Relaxed surfaces of Zr2TlO2 (I4/mmm)

Miller indices refer to the conventional cell with roughly a = 3.6 Å, c = 12.2 Å. A slab's termination, or an adsorbate's site, needn't be the most stable one. Unless it was free, the lattice is the bulk crystal's, which may come from another functional.

A (103) slab (12 O, 6 Tl and 12 Zr atoms), relaxed in r2SCAN:
30
Lattice="3.6042 0 0 -1.8021 8.2268 0 0 0 29.9418" pbc="T T F"
O 1.802 2.29 7.413
Tl 1.802 5.858 7.936
Zr 1.802 0.342 8.244
Zr 0 3.229 8.157
O 0 1.156 8.833
O 1.802 0.056 10.275
Tl 1.802 3.595 10.794
Zr 0 6.195 10.844
Zr 0 1.002 11.087
O 1.802 7.071 11.588
O 0 5.832 12.94
Zr 0 3.735 13.502
Tl 1.802 1.117 13.653
Zr 1.802 6.712 13.72
O 1.802 4.617 14.271
O 0 3.483 15.671
Zr 0 1.388 16.222
Tl 0 6.983 16.289
Zr 1.802 4.366 16.44
O 1.802 2.269 17.002
O 0 1.029 18.354
Zr 1.802 7.099 18.855
Zr 1.802 1.905 19.098
Tl 0 4.505 19.148
O 0 8.045 19.667
O 1.802 6.944 21.109
Zr 0 7.759 21.698
Zr 1.802 4.871 21.785
Tl 0 2.243 22.006
O 0 5.81 22.528

A (105) slab (24 O, 12 Tl and 24 Zr atoms), relaxed in r2SCAN:
60
Lattice="7.2085 0 0 -1.8021 10.9381 0 0 0 27.2597" pbc="T T F"
O 3.609 2.351 7.167
Tl -0.002 0.407 7.77
O 1.877 4.878 7.94
O 5.337 4.892 7.943
Zr 2.005 2.843 8.177
Zr 5.205 2.855 8.183
Zr 0.006 5.492 8.87
Zr 3.6 5.607 8.944
O 0.002 3.357 8.974
Tl 1.763 8.083 9.333
Tl 5.442 8.077 9.374
O 1.886 1.827 9.987
O 5.327 1.819 9.986
Zr -0.039 10.619 10.286
Zr 3.646 10.618 10.279
Zr 0 2.586 11.004
O 3.608 0.308 11.071
Zr 3.606 2.566 11.082
O -0.002 0.407 11.18
Tl 1.808 5.137 11.475
Tl 5.4 5.129 11.472
Zr -0.021 7.629 12.159
Zr 3.625 7.626 12.189
O -0.016 9.768 12.196
O 3.621 9.757 12.185
O 1.797 8.251 13.106
O 5.411 8.259 13.15
Zr 1.804 10.434 13.137
Zr 5.404 10.467 13.26
Tl 1.836 2.037 13.623
Tl 5.372 2.024 13.637
Zr 0.002 4.533 14
Zr 3.603 4.566 14.122
O -0.005 6.741 14.11
O 3.609 6.749 14.154
O 1.786 5.243 15.075
O 5.423 5.231 15.064
Zr 1.782 7.374 15.07
Zr 5.427 7.371 15.101
Tl 0.007 9.871 15.788
Tl 3.598 9.863 15.785
O 0.002 3.654 16.08
Zr 3.602 1.496 16.178
O 3.6 3.754 16.189
Zr 0 1.475 16.256
Zr 1.76 4.382 16.981
Zr 5.445 4.381 16.973
O 1.881 2.243 17.274
O 5.322 2.235 17.273
Tl -0.036 6.923 17.885
Tl 3.643 6.917 17.926
O -0.002 0.705 18.285
Zr 1.806 9.393 18.315
Zr 5.4 9.508 18.39
Zr 2.003 1.207 19.077
Zr 5.204 1.218 19.083
O 0.069 10.108 19.317
O 3.529 10.122 19.32
Tl 0.002 3.654 19.489
O 3.599 1.711 20.092

A (102) slab (28 O, 14 Tl and 28 Zr atoms), relaxed in r2SCAN:
70
Lattice="7.2085 0 0 0 14.3447 0 0 0 25.5415" pbc="T T F"
O 5.415 6.855 6.528
Zr 3.633 6.36 7.279
Zr 7.196 6.36 7.279
O 1.81 7.497 7.4
Tl 1.81 3.916 7.636
O 1.81 0.374 8.032
O 5.415 0.374 8.048
Tl 5.415 3.898 8.011
Zr 0.028 1.494 8.566
Zr 3.593 1.494 8.566
O 3.812 7.117 9.177
O 7.018 7.117 9.177
Zr 1.81 7.949 9.424
Zr 5.415 13.131 9.391
Zr 1.81 13.18 9.447
Tl 0.132 10.595 9.757
Tl 3.489 10.595 9.757
O 3.624 14.092 9.786
O 7.206 14.092 9.786
Zr 0.01 5.204 10.341
Zr 3.61 5.204 10.341
Zr 5.415 8.294 10.268
Tl 1.81 2.64 10.91
Tl 5.415 2.629 10.931
O 5.415 6.215 10.914
O 1.81 6.382 10.863
O 5.415 13.422 11.435
O 1.81 13.483 11.495
Zr 3.633 0.222 12.017
Zr 7.196 0.222 12.017
O 0.034 5.291 12.484
O 3.587 5.291 12.484
Zr 5.415 11.517 12.459
Zr 1.81 11.567 12.468
Tl 0.008 8.907 12.746
Tl 3.612 8.907 12.746
Zr 5.415 6.247 13.023
Zr 1.81 6.297 13.032
O 3.638 12.522 13.007
O 7.191 12.522 13.007
Zr 0.029 3.247 13.474
Zr 3.592 3.247 13.474
O 5.415 4.33 13.996
O 1.81 4.392 14.056
Tl 1.81 0.84 14.56
Tl 5.415 0.829 14.581
O 5.415 11.432 14.628
O 1.81 11.599 14.577
Zr 1.81 9.519 15.223
Zr 0.006 12.61 15.15
Zr 3.615 12.61 15.15
O 0.019 3.721 15.705
O 3.601 3.721 15.705
Tl 3.736 7.219 15.734
Tl 7.093 7.219 15.734
Zr 5.415 4.633 16.044
Zr 1.81 4.683 16.1
Zr 5.415 9.865 16.067
O 0.207 10.696 16.314
O 3.413 10.696 16.314
Zr 3.632 1.975 16.925
Zr 7.197 1.975 16.925
O 1.81 3.095 17.443
O 5.415 3.095 17.459
Tl 1.81 13.916 17.48
Tl 5.415 13.898 17.855
O 5.415 10.317 18.091
Zr 0.029 11.454 18.212
Zr 3.592 11.454 18.212
O 1.81 10.958 18.963

A (101) slab (20 O, 10 Tl and 20 Zr atoms), relaxed in r2SCAN:
50
Lattice="3.6042 0 0 0 12.915 0 0 0 32.3052" pbc="T T F"
Tl 0 12.705 7.745
O 1.802 3.553 8.316
O 0 9.154 8.273
Zr 1.802 10.305 8.593
Zr 0 4.313 8.925
Zr 1.802 1.501 9.59
Zr 0 7.774 9.86
O 0 2.568 10.059
O 1.802 8.761 10.079
Tl 0 11.913 10.787
Tl 1.802 5.482 11.132
O 1.802 1.939 11.744
O 0 8.495 11.87
Zr 0 3.065 12.135
Zr 1.802 9.665 12.171
Zr 1.802 0.275 13.16
Zr 0 6.871 13.268
O 0 1.411 13.51
O 1.802 7.99 13.592
Tl 1.802 4.441 14.382
Tl 0 10.918 14.475
O 1.802 0.943 15.261
O 0 7.457 15.319
Zr 0 2.066 15.577
Zr 1.802 8.589 15.652
Zr 0 5.755 16.653
Zr 1.802 12.277 16.728
O 0 0.486 17.044
O 1.802 6.886 16.987
Tl 1.802 3.425 17.83
Tl 0 9.902 17.923
O 0 6.353 18.714
O 1.802 0.017 18.795
Zr 1.802 7.472 19.037
Zr 0 1.153 19.145
Zr 0 4.678 20.134
Zr 1.802 11.279 20.17
O 1.802 5.848 20.435
O 0 12.404 20.561
Tl 0 8.861 21.174
Tl 1.802 2.43 21.518
O 0 5.583 22.226
O 1.802 11.775 22.247
Zr 1.802 6.569 22.445
Zr 0 12.842 22.715
Zr 1.802 10.03 23.38
Zr 0 4.038 23.713
O 1.802 5.189 24.032
O 0 10.791 23.989
Tl 1.802 1.638 24.56

A (112) slab (12 O, 6 Tl and 12 Zr atoms), relaxed in r2SCAN:
30
Lattice="5.0972 0 0 0 6.7043 0 0 0 28.2409" pbc="T T F"
Zr 0 4.089 7.937
O 1.22 2.427 8.135
O 3.877 2.427 8.135
Tl 2.549 5.741 8.199
Zr 0 0.912 8.91
Zr 2.549 2.844 9.624
O 1.261 1.384 10.568
O 3.836 1.384 10.568
Tl 0 4.73 10.73
Zr 2.549 6.504 11.301
Zr 0 1.954 12.215
O 1.277 0.422 12.942
O 3.82 0.422 12.942
Tl 2.549 3.761 12.924
Zr 0 5.536 13.679
Zr 2.549 1.09 14.562
Tl 0 2.866 15.317
O 1.272 6.204 15.299
O 3.825 6.204 15.299
Zr 2.549 4.673 16.026
Zr 0 0.123 16.94
Tl 2.549 1.897 17.511
O 1.287 5.243 17.673
O 3.81 5.243 17.673
Zr 0 3.783 18.617
Zr 2.549 5.715 19.331
Tl 0 0.886 20.042
O 1.328 4.199 20.106
O 3.769 4.199 20.106
Zr 2.549 2.538 20.304
